Relaxed surfaces of GaTi36O18 (P3m1)

Miller indices refer to the conventional cell with roughly a = 2.9 Å, c = 87.9 Å. A slab's termination, or an adsorbate's site, needn't be the most stable one. Unless it was free, the lattice is the bulk crystal's, which may come from another functional.

A (0001) slab (1 Ga, 18 O and 36 Ti atoms), relaxed in LDA with the first 50 atoms held:
55
Lattice="2.9305 0 0 -1.4653 2.5379 0 0 0 99.4082" pbc="T T F"
Ti 0 1.692 11.636
O 0 0 12.868
Ti 1.465 0.846 14.086
Ti 0 1.692 16.314
O 0 0 17.531
Ti 1.465 0.846 18.75
Ti 0 1.692 20.984
O 0 0 22.197
Ti 1.465 0.846 23.411
Ti 0 1.692 25.647
O 0 0 26.862
Ti 1.465 0.846 28.076
Ti 0 1.692 30.311
O 0 0 31.527
Ti 1.465 0.846 32.742
Ti 0 1.692 34.975
O 0 0 36.192
Ti 1.465 0.846 37.409
Ti 0 1.692 39.64
O 0 0 40.858
Ti 1.465 0.846 42.075
Ti 0 1.692 44.307
O 0 0 45.523
Ti 1.465 0.846 46.74
Ti 0 1.692 48.972
O 0 0 50.189
Ti 1.465 0.846 51.406
Ti 0 1.692 53.638
O 0 0 54.855
Ti 1.465 0.846 56.071
Ti 0 1.692 58.303
O 0 0 59.52
Ti 1.465 0.846 60.737
Ti 0 1.692 62.969
O 0 0 64.186
Ti 1.465 0.846 65.402
Ti 0 1.692 67.635
O 0 0 68.851
Ti 1.465 0.846 70.067
Ti 0 1.692 72.301
O 0 0 73.516
Ti 1.465 0.846 74.731
Ti 0 1.692 76.965
O 0 0 78.181
Ti 1.465 0.846 79.397
Ti 0 1.692 81.628
O 0 0 82.846
Ti 1.465 0.846 84.064
Ti 0 1.692 86.291
O 0 0 87.513
Ga 0 0 7.257
Ti 1.465 0.846 9.434
Ti 1.465 0.846 88.702
Ti 0 1.692 91.064
O 0 0 91.892
